Relaxed crystal structures

Ca2SBr2 (P-3m1), relaxed in HSE06+D3:
{"group": "P-3m1", "cell": {"a": 4.07, "c": 9.449}, "sites": [["Ca", "2d", "1/3", "2/3", 0.1696], ["S", "1a", 0, 0, 0], ["Br", "2d", "1/3", "2/3", 0.6607]]}

Sr2SCl2 (P-3m1), relaxed in HSE06+D3:
{"group": "P-3m1", "cell": {"a": 4.399, "c": 8.19}, "sites": [["Sr", "2d", "1/3", "2/3", 0.2038], ["S", "1a", 0, 0, 0], ["Cl", "2d", "1/3", "2/3", 0.6384]]}

Sr2SCl2 (R-3m), relaxed in HSE06+D3:
{"group": "R-3m", "cell": {"a": 4.294, "c": 26.899}, "sites": [["Sr", "6c", 0, 0, 0.3968], ["S", "3a", 0, 0, 0], ["Cl", "6c", 0, 0, 0.2174]]}

Ca2SeBr2 (P-3m1), relaxed in HSE06+D3:
{"group": "P-3m1", "cell": {"a": 4.164, "c": 9.483}, "sites": [["Ca", "2d", "1/3", "2/3", 0.1787], ["Se", "1a", 0, 0, 0], ["Br", "2d", "1/3", "2/3", 0.6577]]}

Er2SiBr2 (P-3m1), relaxed in HSE06+D3:
{"group": "P-3m1", "cell": {"a": 4.015, "c": 9.57}, "sites": [["Er", "2d", "1/3", "2/3", 0.1625], ["Si", "1a", 0, 0, 0], ["Br", "2d", "1/3", "2/3", 0.6566]]}

Nd2GeBr2 (P-3m1), relaxed in HSE06+D3:
{"group": "P-3m1", "cell": {"a": 4.237, "c": 9.691}, "sites": [["Nd", "2d", "1/3", "2/3", 0.1709], ["Ge", "1a", 0, 0, 0], ["Br", "2d", "1/3", "2/3", 0.6484]]}

Nd2GeI2 (P-3m1), relaxed in HSE06+D3:
{"group": "P-3m1", "cell": {"a": 4.294, "c": 10.528}, "sites": [["Nd", "2d", "1/3", "2/3", 0.1547], ["Ge", "1a", 0, 0, 0], ["I", "2d", "1/3", "2/3", 0.6532]]}
